Relaxed structures from a DFT study of Ga on Si's site next to Sn on Si's site in Si (Fd-3m)

They can include metastable forms, forms that only their symmetry keeps from distorting, and reference structures, such as a clean host or a free molecule. Many lattices were held, and may come from another functional. Learned potentials proposed many of the starting structures, and made any amorphous part.

A supercell with the defect (1 Ga, 214 Si and 1 Sn atoms, net moment 1 μB), relaxed in HSE06:
216
Lattice="16.3327 0 0 0 0 16.3327 0 -16.3327 0" pbc="T T T"
Si 0.681 -15.65 0.68
Si 11.571 -15.652 0.676
Si 6.133 -15.649 0.684
Si 3.407 -12.926 0.681
Si 8.85 -12.93 0.678
Si 14.291 -12.932 0.676
Si 0.682 -10.205 0.682
Si 6.126 -10.207 0.682
Si 11.569 -10.211 0.678
Si 3.403 -7.484 0.685
Si 8.846 -7.487 0.681
Si 14.288 -7.494 0.682
Si 0.681 -4.766 0.682
Si 6.124 -4.764 0.684
Si 11.565 -4.768 0.682
Si 3.405 -2.041 0.681
Si 8.843 -2.043 0.684
Si 14.289 -2.042 0.68
Si 4.769 -14.286 2.039
Si 10.21 -14.29 2.038
Si 15.652 -14.289 2.039
Si 2.045 -11.559 2.037
Si 7.487 -11.568 2.041
Si 12.929 -11.571 2.038
Si 4.764 -8.844 2.044
Si 10.207 -8.849 2.04
Si 15.649 -8.85 2.038
Si 2.041 -6.123 2.044
Si 7.483 -6.125 2.044
Si 12.926 -6.13 2.039
Si 4.762 -3.402 2.044
Si 10.198 -3.406 2.035
Si 15.65 -3.404 2.039
Si 2.043 -0.679 2.04
Si 7.49 -0.677 2.038
Si 12.928 -0.68 2.039
Si 14.289 -15.651 3.4
Si 3.405 -15.646 3.395
Si 8.843 -15.648 3.394
Si 0.68 -12.912 3.386
Si 6.125 -12.926 3.403
Si 11.568 -12.93 3.398
Si 3.404 -10.203 3.405
Si 8.846 -10.207 3.402
Si 14.288 -10.205 3.395
Si 0.681 -7.495 3.393
Si 6.122 -7.484 3.405
Si 11.565 -7.486 3.402
Si 3.399 -4.76 3.407
Si 8.843 -4.765 3.404
Si 14.286 -4.766 3.395
Si 0.677 -2.039 3.397
Si 6.136 -2.042 3.391
Si 11.55 -2.04 3.384
Si 2.045 -14.263 4.736
Si 15.645 -6.141 4.746
Si 12.901 -3.405 4.734
Si 4.785 -0.672 4.742
Si 10.195 -0.679 4.75
Si 7.488 -14.287 4.759
Si 12.927 -14.289 4.761
Si 4.765 -11.563 4.764
Si 10.208 -11.569 4.761
Si 15.651 -11.557 4.752
Si 2.04 -8.843 4.766
Si 7.483 -8.844 4.763
Si 12.926 -8.849 4.76
Si 4.759 -6.12 4.768
Si 10.203 -6.126 4.764
Si 2.033 -3.393 4.766
Si 7.482 -3.401 4.766
Si 15.652 -0.68 4.76
Si 11.55 -15.651 6.105
Si 0.679 -15.608 6.084
Si 6.131 -15.647 6.122
Si 3.405 -12.924 6.123
Si 8.845 -12.926 6.121
Si 14.292 -12.914 6.107
Si 0.681 -10.207 6.124
Si 6.123 -10.203 6.124
Si 11.566 -10.208 6.122
Si 3.399 -7.48 6.129
Si 8.843 -7.485 6.124
Si 14.286 -7.49 6.124
Si 0.673 -4.785 6.101
Si 6.121 -4.761 6.128
Si 11.563 -4.765 6.123
Si 3.433 -2.035 6.094
Si 8.847 -2.041 6.123
Si 14.245 -2.038 6.082
Si 15.525 -3.491 7.395
Si 2.14 -0.556 7.386
Si 4.791 -14.264 7.483
Si 10.204 -14.288 7.481
Si 15.646 -14.267 7.466
Si 2.042 -11.568 7.486
Si 7.491 -11.559 7.482
Si 12.929 -11.566 7.482
Si 10.2 -8.852 7.483
Si 4.761 -8.843 7.488
Si 15.65 -8.849 7.484
Si 2.031 -6.119 7.495
Si 7.483 -6.123 7.487
Si 12.903 -6.15 7.485
Si 4.761 -3.393 7.494
Si 10.206 -3.403 7.486
Si 7.488 -0.678 7.484
Si 12.901 -0.673 7.464
Si 8.849 -15.65 8.847
Si 3.443 -15.609 8.848
Si 14.252 -15.616 8.779
Si 0.682 -12.931 8.846
Si 6.142 -12.912 8.848
Si 11.555 -12.917 8.842
Si 3.404 -10.207 8.847
Si 8.845 -10.206 8.845
Si 14.29 -10.21 8.847
Si 6.134 -7.495 8.846
Si 11.552 -7.502 8.849
Si 8.847 -4.766 8.848
Sn 0.7 -2.051 8.827
Si 11.568 -2.042 8.846
Si 0.677 -7.491 8.851
Si 3.427 -4.786 8.855
Si 14.247 -4.8 8.853
Si 6.131 -2.039 8.851
Si 2.061 -14.267 10.215
Si 7.487 -14.29 10.208
Si 12.916 -14.279 10.19
Si 4.776 -11.557 10.208
Si 10.201 -11.562 10.208
Si 15.654 -11.57 10.207
Si 7.489 -8.85 10.211
Si 2.042 -8.849 10.21
Si 12.929 -8.849 10.208
Si 4.781 -6.141 10.216
Si 10.195 -6.137 10.21
Si 15.65 -6.127 10.209
Si 7.488 -3.404 10.21
Si 12.904 -3.42 10.219
Si 4.767 -0.68 10.209
Si 10.207 -0.682 10.207
Si 2.132 -3.491 10.334
Ga 15.49 -0.526 10.37
Si 6.127 -15.651 11.571
Si 11.581 -15.662 11.563
Si 0.748 -15.616 11.608
Si 3.42 -12.914 11.568
Si 8.852 -12.933 11.568
Si 14.3 -12.944 11.56
Si 0.68 -10.21 11.57
Si 6.132 -10.205 11.571
Si 11.573 -10.213 11.569
Si 3.404 -7.492 11.575
Si 8.844 -7.495 11.573
Si 14.289 -7.488 11.571
Si 0.674 -4.8 11.614
Si 6.132 -4.766 11.575
Si 11.551 -4.781 11.57
Si 14.244 -2.104 11.616
Si 3.444 -2.038 11.615
Si 8.848 -2.042 11.571
Si 4.766 -14.289 12.932
Si 10.215 -14.296 12.926
Si 15.671 -14.279 12.945
Si 2.045 -11.567 12.932
Si 7.49 -11.571 12.931
Si 12.936 -11.579 12.924
Si 10.211 -8.851 12.93
Si 4.768 -8.85 12.935
Si 15.651 -8.85 12.932
Si 7.489 -6.13 12.934
Si 12.927 -6.127 12.932
Si 10.204 -3.407 12.934
Si 7.489 -0.681 12.932
Si 2.043 -6.15 12.957
Si 4.792 -3.405 12.959
Si 15.641 -3.42 12.957
Si 2.064 -0.673 12.958
Si 12.908 -0.699 12.953
Si 3.422 -15.651 14.31
Si 8.851 -15.653 14.29
Si 14.298 -15.66 14.28
Si 0.684 -12.917 14.305
Si 6.129 -12.93 14.291
Si 11.574 -12.935 14.286
Si 3.404 -10.208 14.294
Si 8.85 -10.21 14.291
Si 14.291 -10.213 14.288
Si 0.678 -7.502 14.308
Si 6.125 -7.486 14.294
Si 11.569 -7.49 14.291
Si 3.405 -4.766 14.297
Si 8.846 -4.767 14.295
Si 14.29 -4.781 14.309
Si 0.682 -2.042 14.293
Si 6.143 -2.04 14.31
Si 11.549 -2.047 14.31
Si 12.934 -14.296 15.645
Si 10.211 -11.572 15.65
Si 12.93 -8.852 15.649
Si 2.046 -14.288 15.656
Si 7.49 -14.29 15.651
Si 4.767 -11.568 15.652
Si 15.651 -11.562 15.66
Si 2.044 -8.852 15.661
Si 7.487 -8.848 15.653
Si 4.764 -6.126 15.658
Si 10.208 -6.128 15.651
Si 15.651 -6.137 15.665
Si 2.042 -3.403 15.655
Si 7.492 -3.407 15.662
Si 12.925 -3.407 15.657
Si 4.777 -0.68 15.666
Si 10.197 -0.679 15.663
Si 15.653 -0.682 15.653
